Relaxed surfaces of HfZr3O8 (P1)

Miller indices refer to the conventional cell with roughly a = 5.1 Å, b = 5.1 Å, c = 5.3 Å, alpha = 89.9°, beta = 90.0°, gamma = 89.8°. A slab's termination, or an adsorbate's site, needn't be the most stable one. Unless it was free, the lattice is the bulk crystal's, which may come from another functional.

A (111) slab with NH3 added as an adsorbate (3 H, 6 Hf, 1 N, 48 O and 18 Zr atoms), relaxed in r2SCAN with the first 23 atoms held:
76
Lattice="7.3109 0 0 0.3104 12.5115 0 0 0 23.9151" pbc="T T F"
O 2.957 1.008 6.483
O 7.389 10.062 6.644
O 5.812 1.209 6.831
O 3.86 4.17 6.811
O 0.555 4.317 6.761
O 5.138 6.881 6.918
O 4.484 10.539 6.852
O 2.375 7.311 6.984
O 0.661 0.13 7.422
Zr 2.307 5.255 7.423
Zr 6.345 11.637 7.397
Zr 2.897 11.833 7.531
Zr 0.261 2.159 7.623
Hf 4.094 2.202 7.605
Zr 6.164 5.332 7.577
Zr 4.188 8.562 7.625
Hf 0.741 8.542 7.741
O 2.376 9.731 8.09
O 5.931 3.395 8.174
O 0.404 6.442 8.337
O 2.115 2.755 8.438
O 4.177 0.114 8.513
O 5.988 8.87 8.539
O 6.89 11.404 9.333
O 2.839 5.274 9.361
O 3.641 8.033 9.541
O 7.145 1.758 9.621
O 5.635 5.457 9.664
O 2.304 11.803 9.7
O 4.221 2.284 9.82
O 0.853 8.511 9.825
O 4.473 10.586 10.218
Zr 5.894 3.435 10.363
O 0.558 4.33 10.36
Zr 2.548 9.735 10.368
Zr 6.265 9.678 10.418
Zr 2.367 3.368 10.522
Zr 3.853 0.202 10.561
Zr 0.356 6.423 10.575
Hf 0.354 0.112 10.711
Hf 4.013 6.416 10.668
O 5.947 7.637 11.068
O 2.109 1.41 11.207
O 4.067 4.286 11.418
O 0.736 10.468 11.429
O 5.673 0.346 11.516
O 2.078 6.729 11.571
O 3.208 9.098 12.133
O 6.432 2.853 12.225
O 3.486 11.922 12.343
O 7.011 5.816 12.553
O 5.837 9.738 12.587
O 4.283 6.456 12.723
O 0.51 0.004 12.831
O 1.939 3.537 12.848
Zr 5.859 7.718 13.175
Zr 2.226 1.123 13.53
Zr 5.953 1.112 13.491
Zr 3.749 4.513 13.503
Zr 0.318 10.517 13.456
O 4.103 2.069 13.6
Hf 7.327 4.088 13.589
Zr 2.515 7.743 13.563
O 0.417 8.258 13.727
Hf 3.984 10.654 13.797
O 2.107 9.955 14.27
O 6.02 11.665 14.263
O 0.258 2.01 14.383
O 5.491 4.394 14.416
O 2.538 5.874 14.438
O 4.372 8.519 14.4
O 3.2 12.322 14.785
N 0.61 4.499 15.813
H 1.415 5.13 15.82
H 0.829 3.627 16.28
H 7.132 4.917 16.292

A (111) slab (6 Hf, 48 O and 18 Zr atoms), relaxed in r2SCAN with the first 23 atoms held:
72
Lattice="7.3109 0 0 0.3104 12.5115 0 0 0 23.9151" pbc="T T F"
O 2.957 1.008 6.483
O 7.389 10.062 6.644
O 5.812 1.209 6.831
O 3.86 4.17 6.811
O 0.555 4.317 6.761
O 5.138 6.881 6.918
O 4.484 10.539 6.852
O 2.375 7.311 6.984
O 0.661 0.13 7.422
Zr 2.307 5.255 7.423
Zr 6.345 11.637 7.397
Zr 2.897 11.833 7.531
Zr 0.261 2.159 7.623
Hf 4.094 2.202 7.605
Zr 6.164 5.332 7.577
Zr 4.188 8.562 7.625
Hf 0.741 8.542 7.741
O 2.376 9.731 8.09
O 5.931 3.395 8.174
O 0.404 6.442 8.337
O 2.115 2.755 8.438
O 4.177 0.114 8.513
O 5.988 8.87 8.539
O 6.863 11.417 9.345
O 2.887 5.262 9.354
O 3.628 8.028 9.539
O 7.155 1.761 9.618
O 5.647 5.475 9.666
O 2.298 11.785 9.692
O 4.238 2.296 9.818
O 0.831 8.521 9.834
O 4.463 10.572 10.238
O 0.58 4.35 10.309
Zr 5.927 3.445 10.372
Zr 2.532 9.734 10.361
Zr 6.251 9.678 10.43
Zr 2.395 3.371 10.512
Zr 0.321 6.432 10.549
Zr 3.875 0.201 10.561
Hf 0.362 0.123 10.708
Hf 4.004 6.416 10.691
O 5.882 7.656 11.092
O 2.143 1.37 11.161
O 4.124 4.291 11.433
O 0.703 10.494 11.44
O 5.68 0.431 11.54
O 2.069 6.709 11.537
O 3.123 9.038 12.135
O 6.548 2.934 12.227
O 3.482 11.904 12.333
O 6.983 5.841 12.469
O 5.792 9.744 12.636
O 2.008 3.433 12.678
O 0.524 0.061 12.838
O 4.219 6.423 12.807
Zr 5.818 7.716 13.201
Zr 2.247 1.166 13.495
Zr 6.043 1.22 13.507
Zr 3.806 4.411 13.503
Zr 2.459 7.678 13.52
Zr 0.287 10.556 13.466
O 4.152 2.154 13.617
Hf 0.208 4.217 13.559
O 0.395 8.247 13.72
Hf 3.944 10.686 13.823
O 2.153 5.543 14.209
O 2.067 10.014 14.262
O 6.05 11.758 14.252
O 0.388 2.141 14.375
O 5.652 4.454 14.367
O 4.28 8.473 14.4
O 3.232 12.373 14.767
